Relaxed structures: amorphous SiO2/HfO2 with an oxide layer of 75% Ti and 25% Pa

Each slab has the added oxide between SiO2 below and HfO2 above. Learned potentials melted, quenched and relaxed it. DFT then relaxed only its middle, for up to 12 steps.

A slab (Hf24O113Pa2Si24Ti6), relaxed in r2SCAN:
169
Lattice="10.5 0 0 0 10.5 0 0 0 29" pbc="T T F"
O 3.003 5.303 5.12
O 2.218 7.992 5.154
O 0.328 6.162 5.353
O 0.389 10.054 5.39
O 3.007 0.001 5.683
O 3.948 2.685 5.674
Si 1.937 6.441 5.658
O 8.006 0.011 5.811
O 5.602 4.932 5.9
O 9.13 8.247 5.879
Si 1.809 9.397 5.916
Si 4.059 4.326 5.966
O 8.254 5.712 6.118
Si 9.542 6.713 6.231
Si 9.46 9.825 6.174
Si 3.913 1.186 6.393
O 5.473 0.71 6.549
Si 6.841 5.403 6.898
Si 6.946 0.243 7.055
O 2.064 6.485 7.283
O 3.537 4.511 7.447
O 1.465 8.93 7.478
O 6.519 6.773 7.721
O 9.767 10.467 7.664
O 3.166 1.264 7.838
O 10.076 6.903 7.758
O 6.835 9.361 7.925
O 7.665 1.368 8.006
O 7.048 4.171 7.953
Si 1.074 7.456 8.119
Si 9.141 1.09 8.68
Si 6.793 7.977 8.78
O 10.055 2.446 8.916
Si 3.445 4.146 8.982
O 4.316 9.929 9.138
O 2.02 3.38 9.175
Si 3.188 0.572 9.264
O 4.886 3.407 9.333
Si 6.467 3.811 9.505
O 1.757 10.387 9.542
O 1.118 7.742 9.696
O 8.103 7.775 9.687
O 3.285 5.513 9.844
O 5.537 7.896 9.847
O 9.053 0.211 10.012
Si 0.631 3.102 9.975
O 7.325 2.734 10.479
O 6.436 5.131 10.475
Si 4.558 9.027 10.456
Si 1.591 9.086 10.487
O 3.561 1.408 10.59
O 0.035 4.462 10.672
O 3.069 8.664 11.054
O 1.045 2.137 11.215
Si 8.342 7.687 11.29
Si 3.14 5.481 11.461
O 9.663 6.799 11.496
Si 9.512 10.31 11.513
O 0.499 9.621 11.558
O 5.286 9.846 11.616
O 3.21 3.892 11.84
Si 6.03 5.878 11.85
Si 0.151 5.586 11.862
O 8.486 9.147 11.941
Ti 2.709 2.178 12.009
Si 7.779 2.157 11.981
O 1.718 6.056 11.979
O 4.457 6.28 11.985
O 7.046 7.1 12.057
O 9.168 1.269 12.194
O 6.647 1.238 12.636
Si 5.378 0.282 12.925
O 8.147 3.352 13.004
O 6.283 5.017 13.214
O 4.152 1.328 13.263
O 10.185 5.12 13.351
O 1.927 2.02 13.777
O 10.033 10.103 13.994
O 5.49 9.725 14.156
Ti 8.898 4.274 14.339
O 3.778 4.54 14.327
O 3.098 7.668 14.711
Pa 0.162 1.13 14.798
Ti 5.736 4.782 14.879
O 5.785 2.887 14.989
Hf 3.582 2.538 15.062
Ti 4.703 8.336 15.118
O 9.783 3.118 15.332
O 5.241 6.506 15.489
O 7.654 4.812 15.736
Hf 3.084 5.928 15.69
O 7.726 0.678 16.219
O 1.801 2.545 16.213
O 1.263 5.331 16.2
O 4.502 1.189 16.308
O 1.055 10.419 16.266
Ti 6.24 1.744 16.406
O 4.092 4.161 16.594
O 4.316 9.013 16.678
Ti 1.097 3.879 17.201
O 6.42 3.127 17.691
O 6.757 8.478 17.735
O 3.325 6.413 17.786
Hf 8.081 4.776 17.873
O 9.254 6.32 17.884
Pa 8.104 9.941 18.04
O 9.729 1.01 18.097
O 9.967 3.67 18.13
O 6.165 0.641 18.246
O 2.817 1.03 18.211
O 6.338 5.797 18.214
Hf 1.029 10.447 18.18
Hf 4.304 10.131 18.283
Hf 4.579 4.86 18.361
O 10.164 8.945 18.445
O 2.257 3.881 18.68
O 2.404 9.111 18.811
Hf 9.703 7.293 19.543
Hf 6.419 7.435 19.53
Hf 6.314 2.199 19.619
Hf 9.585 2.3 19.64
O 7.938 3.505 19.627
Hf 2.932 7.369 19.558
O 4.736 8.621 19.575
Hf 2.911 2.285 19.717
O 4.658 3.418 19.737
O 8.047 8.691 19.833
O 0.999 1.311 20.04
O 1.078 6.56 20.028
O 4.526 0.949 20.14
O 8.048 0.98 20.067
O 4.54 6.143 20.105
O 8.052 6.171 20.154
O 9.808 7.426 21.749
O 2.801 2.178 21.768
O 6.298 2.178 21.765
O 9.8 2.18 21.765
O 2.802 7.425 21.752
O 6.305 7.429 21.751
O 6.303 4.899 21.944
O 9.803 4.898 21.949
O 2.805 4.896 21.951
O 2.803 10.15 21.956
O 6.302 10.152 21.959
O 9.805 10.152 21.953
Hf 1.053 0.766 22.247
Hf 8.054 0.767 22.248
Hf 1.055 6.013 22.232
Hf 4.554 6.015 22.23
Hf 8.054 6.016 22.23
Hf 4.552 0.767 22.252
Hf 2.804 3.431 23.35
Hf 6.303 3.434 23.345
Hf 9.801 3.432 23.347
Hf 2.803 8.674 23.339
Hf 6.304 8.676 23.341
Hf 9.805 8.675 23.337
O 1.049 2.133 23.722
O 4.554 2.136 23.725
O 8.051 2.138 23.721
O 1.053 7.377 23.707
O 4.557 7.382 23.703
O 8.056 7.383 23.703
O 1.054 4.576 23.765
O 4.555 4.58 23.765
O 8.05 4.582 23.764
O 1.053 9.819 23.769
O 4.55 9.823 23.774
O 8.056 9.824 23.77

A slab (Hf24O113Pa2Si24Ti6), relaxed in r2SCAN:
169
Lattice="10.5 0 0 0 10.5 0 0 0 29" pbc="T T F"
O 7.656 1.917 5.33
O 2.867 2.865 5.295
O 5.545 3.432 5.261
O 0.218 3.483 5.256
O 0.972 0.906 5.393
O 0.403 8.743 5.45
O 8.999 10.304 5.45
O 10.279 6.094 5.567
O 8.203 4.44 5.666
Si 1.363 2.436 5.783
Si 7.058 3.302 5.878
Si 9.795 4.607 6.017
O 2.228 7.192 5.979
Si 0.024 10.211 5.971
Si 4.264 2.882 6.141
Si 7.805 0.562 6.195
Si 0.621 7.326 6.19
O 6.435 10.212 6.191
O 4.045 9.175 6.44
O 4.459 1.349 6.669
Si 3.308 7.849 6.988
Si 5.028 10.358 6.973
O 4.31 6.599 7.278
O 1.403 2.57 7.405
O 6.815 3.069 7.449
O 4.238 3.925 7.398
O 10.083 4.404 7.628
O 0.079 10.281 7.609
O 8.265 0.832 7.74
O 2.075 5.135 7.81
O 0.199 7.421 7.775
Si 3.682 5.298 8.032
Si 1.043 3.939 8.205
O 2.537 8.238 8.377
O 5.268 10.115 8.552
Si 9.358 0.05 8.661
O 8.535 9.179 8.984
Si 6.783 3.112 9.098
Si 1.116 7.827 9.056
O 6.48 4.669 9.492
O 4.191 5.65 9.539
O 5.776 1.921 9.65
O 0.951 3.36 9.706
O 6.598 7.349 9.714
O 9.946 0.993 9.819
Si 5.52 0.331 9.96
O 1.352 6.547 10.032
O 8.082 2.839 10.051
Si 5.728 5.977 10.062
Si 7.542 8.627 10.149
O 0.433 8.906 10.111
Si 0.534 1.997 10.519
O 6.729 9.957 10.632
O 4.229 10.493 10.858
O 1.782 1.11 10.977
O 8.605 8.217 11.326
Si 1.514 6.466 11.642
Si 10.151 8.684 11.563
O 5.527 6.115 11.659
O 10.238 2.621 11.819
Ti 8.303 2.736 11.867
Ti 3.194 0.711 12.128
O 1.161 4.979 12.106
O 3.016 6.842 12.118
O 0.478 7.521 12.307
O 4.574 1.92 12.497
O 6.88 3.815 12.494
O 10.166 9.957 12.581
Si 4.278 6.005 12.667
O 8.199 1.169 12.766
O 3.831 4.474 12.906
O 2.241 2.423 13.185
Si 3.765 2.963 13.396
Si 9.318 0.367 13.635
O 8.932 3.672 13.62
O 3.287 10.153 13.658
Pa 0.609 3.833 13.752
Si 7.453 4.277 13.944
O 4.738 6.502 14.125
O 7.596 5.84 14.396
O 10.34 1.255 14.598
O 0.294 5.773 14.596
O 8.469 10.031 14.731
O 4.01 2.775 14.985
O 6.501 3.714 15.146
O 5.686 8.642 15.41
Hf 4.008 9.905 15.448
O 5.616 0.786 15.739
O 1.233 3.316 15.669
Hf 9.325 6.135 15.782
Pa 5.811 6.321 15.889
Ti 7.304 9.325 15.911
Ti 5.397 2.525 16.064
O 8.913 4.308 16.142
O 8 7.712 16.105
O 3.177 8.261 16.305
O 2.563 0.546 16.444
Hf 0.808 1.554 16.373
O 4.374 4.899 16.617
O 7.113 5.7 17.58
O 7.405 9.954 17.664
O 10.378 10.497 17.734
O 7.343 2.587 17.831
O 9.959 6.006 17.763
O 5.087 7.081 17.806
O 4.641 2.526 17.866
O 9.962 2.549 17.858
O 4.596 9.801 17.928
O 2.128 2.559 18.005
Ti 3.436 8.018 18.047
Hf 8.55 4.32 18.117
Hf 3.27 4.345 18.189
Hf 8.541 0.971 18.334
O 2.401 6.432 18.367
Hf 3.204 0.754 18.492
O 2.191 9.328 18.77
Hf 0.61 6.167 19.38
Hf 6.123 6.327 19.433
Hf 6.015 9.579 19.442
Hf 0.704 2.709 19.525
Hf 5.992 2.691 19.474
Ti 0.554 9.842 19.46
O 1.764 4.429 19.629
O 7.158 7.961 19.635
O 7.073 0.91 19.749
O 7.098 4.418 19.693
O 4.539 4.484 19.725
O 9.791 4.447 19.849
O 10.393 8.097 19.782
O 1.721 0.948 19.861
O 4.539 8.034 19.943
O 9.734 0.947 19.968
O 4.55 1.039 19.958
O 0.465 2.745 21.566
O 5.714 2.744 21.564
O 0.467 6.246 21.567
O 5.717 6.246 21.566
O 0.466 9.745 21.565
O 5.716 9.745 21.566
O 3.187 2.743 21.76
O 8.438 2.743 21.759
O 3.187 6.241 21.761
O 8.438 6.242 21.761
O 3.188 9.74 21.761
O 8.438 9.742 21.761
Hf 4.301 0.992 22.048
Hf 9.552 0.992 22.048
Hf 4.301 4.492 22.049
Hf 9.553 4.491 22.049
Hf 9.552 7.993 22.049
Hf 4.303 7.992 22.05
Hf 1.716 2.741 23.149
Hf 6.965 2.74 23.149
Hf 6.966 9.74 23.149
Hf 1.716 6.24 23.151
Hf 6.966 6.24 23.151
Hf 1.716 9.739 23.151
O 0.42 0.994 23.522
O 5.669 0.996 23.522
O 0.419 4.494 23.523
O 5.67 4.494 23.521
O 0.419 7.996 23.525
O 5.669 7.995 23.524
O 2.861 0.99 23.571
O 8.111 0.99 23.572
O 2.862 4.49 23.575
O 8.112 4.49 23.573
O 2.861 7.988 23.574
O 8.111 7.99 23.573

A slab (Hf24O113Pa2Si24Ti6), relaxed in r2SCAN:
169
Lattice="10.5 0 0 0 10.5 0 0 0 29" pbc="T T F"
O 1.528 5.65 5.301
O 10.086 7.745 5.4
O 4.692 8.739 5.442
O 2.846 0.21 5.55
O 2.357 2.89 5.502
O 7.409 8.107 5.489
O 0.362 1.265 5.576
O 3.949 4.829 5.926
O 2.122 8.178 5.921
Si 0.961 7.053 5.982
O 8.904 10.155 5.97
Si 1.901 1.433 6.064
Si 2.369 4.428 6.056
Si 8.849 8.543 6.121
Si 3.306 9.261 6.148
O 8.444 2.309 6.202
O 6.804 4.389 6.214
Si 5.981 8.136 6.252
Si 9.491 1.085 6.422
Si 5.364 5.053 6.696
O 5.612 6.641 6.735
Si 8.04 3.655 7.025
O 9.398 4.539 7.277
O 1.598 4.3 7.511
O 0.579 6.617 7.5
O 6.166 9.104 7.56
O 1.927 1.31 7.697
O 8.875 8.168 7.696
O 3.611 9.394 7.748
O 9.86 1.13 8.009
Si 0.256 5.11 8.015
O 5.057 4.369 8.126
O 7.438 3.297 8.502
Si 4.966 9.235 8.639
Si 0.757 1.27 8.813
Si 6.117 3.888 9.265
Si 8.744 8.407 9.279
O 4.799 7.882 9.522
O 5.153 0.022 9.581
O 0.112 5.269 9.602
O 1.095 10.408 9.632
O 8.19 9.84 9.802
O 0.868 2.471 9.88
O 10.213 8.229 9.887
O 6.501 5.228 10.02
O 7.757 7.368 10.013
O 2.2 7.93 10.073
O 5.508 2.938 10.422
Si 1.022 9.001 10.39
Si 3.673 7.868 10.694
Si 7.418 6.111 10.951
O 3.063 3.4 11.2
Si 10.374 5.424 11.206
Si 4.975 10.396 11.194
Si 1.515 2.913 11.317
O 8.768 5.389 11.425
Si 7.986 10.09 11.397
O 3.864 9.269 11.484
O 8.603 1.069 11.647
Si 4.485 2.776 11.681
O 3.974 6.663 11.71
O 0.634 4.154 11.848
O 6.423 10.047 11.798
O 4.318 1.18 11.853
O 0.319 6.747 12.025
O 0.989 9.334 12.002
O 6.53 6.367 12.312
O 8.706 8.939 12.318
O 1.554 1.666 12.355
O 7.528 3.423 12.625
Si 8.345 2.054 12.908
Si 5.055 6.79 12.925
Ti 10.155 8.121 13.077
O 4.888 3.179 13.211
Ti 1.436 0.199 13.428
O 9.766 2.498 13.536
O 5.055 8.231 13.595
O 7.472 1.251 14.001
O 4.677 5.665 14.034
O 0.204 9.574 14.248
Pa 6.659 4.364 14.309
O 2.984 10.337 14.261
O 1.787 6.708 14.629
O 9.623 7.269 14.631
O 7.081 6.243 14.95
O 2.678 3.823 14.976
O 0.974 1.252 15.123
Pa 3.689 2.145 15.22
Hf 4.411 9.131 15.22
O 5.196 0.655 15.349
Ti 9.959 2.673 15.348
O 8.393 3.793 15.539
Hf 3.246 5.766 15.603
Hf 7.287 0.272 15.735
O 5.45 3.448 15.93
O 8.779 9.361 15.945
Ti 0.589 6.931 15.97
O 6.314 8.917 16.009
Ti 10.436 10.325 16.046
O 9.12 1.268 16.147
O 3.992 7.479 16.173
Hf 8.017 7.459 16.205
O 0.988 8.632 16.599
O 0.148 3.683 16.753
O 1.622 5.714 16.952
O 9.504 6.315 16.965
O 3.039 2.389 17.211
O 3.942 9.79 17.348
O 6.886 0.424 17.648
O 3.907 5.019 17.621
O 7.082 5.468 17.577
O 0.56 0.272 17.713
Hf 8.945 4.452 17.778
Hf 1.877 3.857 17.98
Hf 5.659 3.895 18.023
O 7.651 3.004 18.238
O 7.558 8.057 18.172
Hf 5.753 9.217 18.189
Hf 2.161 9.434 18.166
O 0.466 2.782 19.038
O 2.397 7.743 19.019
O 5.35 2.439 19.206
O 5.273 7.566 19.207
Hf 7.024 1.399 19.413
Hf 3.634 6.295 19.355
Hf 7.114 6.495 19.388
Ti 0.223 1.072 19.5
O 8.781 5.258 19.615
O 9.001 0.489 19.719
O 2.224 4.857 19.701
O 5.554 5.126 19.747
O 5.769 10.282 19.82
O 1.786 10.475 19.819
O 0.234 1.142 21.468
O 3.735 1.141 21.47
O 7.237 1.144 21.469
O 0.237 6.391 21.467
O 3.736 6.391 21.465
O 7.235 6.393 21.467
O 0.24 3.865 21.664
O 3.738 3.864 21.664
O 7.237 3.866 21.663
O 0.242 9.116 21.665
O 3.738 9.114 21.665
O 7.238 9.116 21.664
Hf 8.989 4.98 21.95
Hf 1.988 4.979 21.951
Hf 5.488 4.98 21.951
Hf 1.99 10.23 21.955
Hf 5.488 10.23 21.954
Hf 8.99 10.229 21.952
Hf 0.238 2.393 23.052
Hf 3.738 2.394 23.054
Hf 7.238 2.394 23.052
Hf 0.239 7.643 23.052
Hf 3.738 7.642 23.052
Hf 7.237 7.644 23.051
O 1.986 1.101 23.424
O 5.488 1.101 23.424
O 8.988 1.097 23.424
O 8.987 6.348 23.422
O 1.99 6.351 23.421
O 5.486 6.35 23.422
O 1.988 3.542 23.481
O 5.489 3.542 23.479
O 8.988 3.539 23.475
O 1.989 8.791 23.483
O 5.488 8.791 23.48
O 8.989 8.788 23.475

A slab (Hf24O113Pa2Si24Ti6), relaxed in r2SCAN:
169
Lattice="10.5 0 0 0 10.5 0 0 0 29" pbc="T T F"
O 2.196 9.582 5.152
O 3.457 1.497 5.291
O 4.907 9.695 5.311
O 2.229 6.995 5.437
O 3.56 4.339 5.534
O 10.252 8.343 5.668
Si 3.481 10.419 5.722
Si 1.383 8.343 5.871
O 7.583 8.795 5.922
Si 3.714 2.834 6.221
Si 2.72 5.62 6.201
O 10.402 2.577 6.432
Si 6.082 9.27 6.387
O 9.355 0.16 6.507
O 1.267 4.969 6.522
Si 9.071 9.065 6.578
O 5.261 2.635 6.742
O 6.335 0.138 7.202
Si 0.986 3.529 7.196
Si 9.438 1.567 7.288
O 2.467 2.821 7.318
O 5.471 8.047 7.251
O 7.912 2.169 7.441
O 3.667 6.087 7.447
O 3.37 10.364 7.363
O 1.453 8.596 7.477
Si 6.341 1.71 7.558
O 9.073 8.654 8.167
Si 4.519 7.212 8.26
Si 2.511 9.425 8.381
O 0.241 3.894 8.569
O 10.253 1.353 8.682
O 9.43 6.233 8.908
O 5.871 2.166 9.05
O 3.45 8.221 8.971
O 5.519 6.641 9.401
Si 9.174 7.763 9.473
O 1.744 10.302 9.469
Si 10.296 5.021 9.638
Si 0.182 0.077 9.763
O 5.979 9.136 10.134
O 10.15 8.922 10.237
O 1.13 5.626 10.346
O 7.903 7.521 10.449
Si 6.263 7.565 10.524
Si 5.683 2.536 10.61
O 7.956 0.37 10.831
O 9.353 4.382 10.777
O 6.953 3.444 11.072
O 10.48 0.769 11.18
O 5.465 1.033 11.2
Si 6.462 10.288 11.152
O 4.443 3.316 11.332
Si 8.328 3.768 11.861
Si 1.557 5.641 11.929
Si 9.063 0.862 11.959
O 5.712 7.194 11.975
O 2.983 6.351 12.206
O 8.853 2.361 12.424
O 1.606 4.085 12.416
O 6.466 9.677 12.64
O 0.442 6.518 12.686
O 1.926 1.47 12.951
Pa 10.135 8.466 13.074
O 1.578 9.364 13.082
Ti 4.568 3.406 13.185
O 8.209 4.681 13.176
Ti 4.436 6.757 13.225
O 9.037 10.372 13.208
O 8.491 7.226 13.511
O 5.832 2.269 13.636
Si 1.619 2.937 13.559
O 4.961 5.089 13.652
Si 2.283 0.121 13.813
O 3.895 0.009 13.918
Si 8.351 5.833 14.306
Pa 5.946 0.18 14.384
O 3.047 3.213 14.398
O 0.321 2.941 14.464
O 4.178 7.68 14.791
O 6.953 5.899 15.135
O 10.184 8.507 15.073
O 1.718 0.286 15.336
O 6.817 9.012 15.426
O 9.518 5.579 15.476
O 8.287 2.744 16.047
O 5.326 3.58 16.074
O 5.972 1.011 16.222
Hf 10.194 3.569 16.227
O 1.806 7.186 16.27
O 1.475 4.415 16.407
Ti 5.871 5.387 16.45
Hf 3.231 3.705 16.524
O 4.03 5.665 16.507
Ti 3.437 7.564 16.598
Hf 10.333 7.372 16.661
Ti 6.763 2.567 16.857
Si 7.03 8.415 16.867
Ti 1.558 0.283 17.138
O 0.23 1.739 17.255
O 8.384 7.668 17.279
O 3.008 1.827 17.437
O 5.971 7.238 17.374
O 3.154 9.411 17.412
O 0.305 9.356 17.476
O 6.912 4.477 17.705
O 6.855 9.476 18.115
O 10.21 4.008 18.33
O 3.527 4.035 18.552
O 3.553 7.223 18.616
O 6.952 1.978 18.661
O 10.449 7.114 18.715
O 1.435 0.427 19.167
Hf 10.41 2.036 19.248
Hf 3.46 2.107 19.396
Hf 6.962 7.237 19.384
Hf 3.536 9.151 19.402
O 4.691 0.44 19.522
O 9.099 0.431 19.5
Hf 10.43 9.172 19.461
Hf 6.962 0.17 19.631
Hf 6.968 4.003 19.669
Hf 10.315 5.384 19.75
Hf 3.56 5.573 19.784
O 5.665 5.73 19.803
O 8.255 5.738 19.777
O 1.647 2.787 20.142
O 5.385 8.433 20.133
O 8.517 8.453 20.125
O 5.163 3.07 20.201
O 8.79 3.112 20.198
O 1.687 5.724 20.208
O 1.74 8.557 20.167
O 3.45 9.695 21.742
O 6.953 9.696 21.744
O 10.454 9.696 21.743
O 3.453 4.447 21.762
O 6.955 4.448 21.761
O 10.454 4.448 21.761
O 3.455 7.17 21.945
O 6.955 7.169 21.944
O 10.454 7.17 21.944
O 3.458 1.922 21.951
O 6.957 1.924 21.953
O 10.455 1.925 21.951
Hf 1.707 3.039 22.247
Hf 5.206 3.039 22.248
Hf 8.706 3.04 22.247
Hf 1.705 8.287 22.227
Hf 5.205 8.287 22.227
Hf 8.705 8.285 22.227
Hf 3.456 0.448 23.33
Hf 6.957 0.45 23.331
Hf 10.456 0.45 23.33
Hf 3.454 5.707 23.341
Hf 6.954 5.706 23.341
Hf 10.455 5.706 23.34
O 1.703 4.414 23.716
O 5.205 4.415 23.715
O 8.703 4.414 23.716
O 1.706 9.661 23.695
O 5.204 9.661 23.694
O 8.708 9.659 23.695
O 1.706 1.6 23.767
O 5.208 1.599 23.769
O 8.706 1.599 23.769
O 1.704 6.856 23.76
O 5.205 6.857 23.762
O 8.704 6.856 23.762

A slab (Hf24O113Pa2Si24Ti6), relaxed in r2SCAN:
169
Lattice="10.5 0 0 0 10.5 0 0 0 29" pbc="T T F"
O 2.8 1.732 5.12
O 3.78 4.45 5.213
O 2.109 9.531 5.353
O 5.702 6.305 5.468
O 2.849 6.98 5.545
Si 3.501 2.99 5.902
Si 4.111 5.93 5.864
O 8.087 7.658 5.939
Si 2.239 0.499 6.051
Si 1.842 8.138 6.194
O 8.111 5.045 6.341
Si 7.133 6.383 6.341
O 0.204 7.961 6.251
O 4.866 2.257 6.393
O 0.777 1.049 6.478
O 9.102 10.183 6.456
Si 9.228 8.556 6.708
O 8.94 2.442 6.766
Si 9.775 1.052 7.065
O 2.535 3.349 7.167
O 3.264 0.193 7.332
Si 8.142 3.76 7.366
O 4.159 5.885 7.488
O 6.579 3.515 7.644
O 2.259 8.384 7.763
Si 5.511 2.351 7.867
O 6.653 6.576 7.883
O 4.837 8.443 7.897
Si 3.508 9.333 8.226
Si 5.133 6.892 8.331
O 8.918 8.432 8.299
O 6.283 1.079 8.513
O 9.939 0.973 8.685
Si 2.794 3.078 8.736
O 4.367 2.756 8.936
O 8.663 4.085 8.877
O 1.937 1.784 9.073
O 2.429 4.356 9.623
Si 0.571 1.357 9.777
O 3.357 9.611 9.812
O 4.922 6.617 9.887
Si 8.517 8.713 9.857
Si 6.889 0.933 10.012
O 7.915 10.205 10.036
Si 7.955 3.841 10.348
O 7.667 2.257 10.472
O 6.503 4.569 10.512
O 0.035 2.61 10.589
O 7.395 7.814 10.644
O 9.861 8.472 10.704
O 1.048 0.16 10.753
O 5.58 0.757 10.957
Si 5.37 5.593 11.066
Si 2.378 9.771 11.092
Si 2.595 4.318 11.232
O 8.976 4.284 11.563
O 1.781 8.344 11.608
O 3.963 5.044 11.657
O 2.799 2.804 11.793
Si 10.453 3.635 11.834
O 1.136 4.784 11.782
Si 0.21 8.295 12.056
Si 6.761 7.796 12.164
O 3.155 0.018 12.326
O 6.019 6.372 12.308
O 5.633 8.937 12.408
Ti 5.188 0.188 12.59
O 10.297 6.958 12.89
O 0.369 2.725 13.135
O 10.462 9.514 13.115
O 6.734 0.636 13.348
O 7.898 7.829 13.315
Pa 2.288 1.879 13.601
Si 9.098 6.963 14.011
O 4.236 1.735 14.084
O 8.072 2.632 14.315
O 8.686 5.505 14.513
Ti 7.496 0.983 14.94
O 1.588 0.328 15.105
Hf 10.387 9.629 15.054
O 2.489 3.583 15.283
O 9.578 7.787 15.34
O 6.722 9.671 15.546
O 9.213 0.574 15.577
Hf 8.249 3.966 15.616
O 6.19 4.371 15.723
O 10.385 3.409 15.817
Si 1.246 4.317 16.104
O 0.967 5.885 16.072
O 4.068 0.025 16.299
O 6.601 1.825 16.351
Pa 4.745 3.224 16.399
O 1.037 8.828 16.61
O 4.217 7.799 16.661
Ti 5.51 9.351 16.699
Ti 2.386 10.17 16.755
Hf 10.384 2.134 17.543
O 3.951 4.844 17.451
Hf 0.192 7.15 17.485
O 1.718 1.186 17.627
O 8.564 3.157 17.616
O 1.374 3.911 17.684
O 8.936 8.275 17.945
Ti 4.473 6.739 18.043
O 6.2 8.079 18.054
O 5.925 0.04 18.174
O 9.228 5.771 18.174
O 9.177 0.598 18.256
O 6.186 5.734 18.294
O 5.572 2.856 18.383
Hf 7.305 1.579 18.493
O 2.34 6.642 18.587
O 2.618 9.612 18.581
Ti 7.705 6.959 18.715
O 0.059 2.676 19.424
Hf 2.333 4.562 19.406
O 3.092 2.753 19.47
O 0.376 8.047 19.453
Hf 2.388 0.973 19.621
Hf 9.339 9.513 19.599
Hf 9.312 4.218 19.667
Hf 5.951 4.304 19.727
O 4.333 7.855 19.713
Hf 5.847 9.304 19.767
Hf 2.32 8.222 19.931
O 7.578 2.971 19.955
O 7.664 8.149 20.103
O 0.633 0.092 20.245
O 7.524 0.181 20.165
O 0.577 5.235 20.226
O 4.148 5.236 20.18
O 7.652 5.503 20.215
O 4.149 0.156 20.284
O 2.352 4.149 21.845
O 5.852 4.148 21.847
O 9.352 4.15 21.849
O 2.353 9.397 21.846
O 5.852 9.398 21.846
O 9.351 9.399 21.845
O 2.353 1.425 22.041
O 5.853 1.426 22.043
O 9.352 1.426 22.042
O 2.353 6.676 22.043
O 5.854 6.675 22.043
O 9.354 6.677 22.039
Hf 0.601 0.313 22.328
Hf 4.103 0.312 22.33
Hf 7.601 0.314 22.33
Hf 0.602 5.563 22.331
Hf 4.102 5.563 22.331
Hf 7.603 5.562 22.33
Hf 2.353 2.899 23.429
Hf 5.852 2.9 23.431
Hf 9.353 2.899 23.431
Hf 2.353 8.149 23.43
Hf 5.854 8.148 23.43
Hf 9.353 8.148 23.428
O 0.605 4.193 23.803
O 4.098 4.193 23.803
O 7.599 4.195 23.805
O 0.601 9.443 23.801
O 4.102 9.443 23.803
O 7.601 9.443 23.803
O 0.602 1.752 23.853
O 4.102 1.753 23.855
O 7.603 1.754 23.855
O 0.601 7.002 23.855
O 4.103 7.003 23.855
O 7.605 7.002 23.855
